Relaxed structures from a DFT study of the gas-phase ligand exchange Ru(C2H5)Cp(CO)2 + Al(CH3)2Cl → RuCpCl(CO)2 + Al(C2H5)(CH3)2

They can include metastable forms and fragments. Learned potentials proposed many of the starting structures.

The reactants' complex (1 Al, 11 C, 1 Cl, 16 H, 2 O and 1 Ru atoms, singlet), relaxed in ωB97X-D3(BJ):
32
pbc="F F F"
Ru -1.236 -0.699 -0.387
C 0.726 -1.249 -1.034
H 1.17 -0.459 -1.659
H 1.338 -1.295 -0.119
C 0.78 -2.572 -1.794
H 0.382 -3.414 -1.205
H 0.203 -2.532 -2.732
H 1.821 -2.828 -2.063
C -1.374 -1.292 1.775
H -0.722 -0.864 2.536
C -2.658 -0.784 1.37
H -3.149 0.1 1.774
C -3.162 -1.626 0.348
H -4.115 -1.509 -0.167
C -2.198 -2.67 0.113
H -2.302 -3.494 -0.591
C -1.115 -2.465 1.015
H -0.215 -3.075 1.083
C -1.638 -0.476 -2.206
O -1.886 -0.355 -3.316
C -0.583 0.983 -0.219
O -0.128 2.05 -0.056
Al 1.665 2.549 0.955
C 2.926 2.244 -0.496
H 2.724 2.892 -1.367
H 2.904 1.197 -0.84
H 3.959 2.453 -0.17
C 1.152 4.29 1.653
H 0.241 4.23 2.271
H 0.965 5.019 0.845
H 1.948 4.711 2.292
Cl 1.578 0.941 2.39
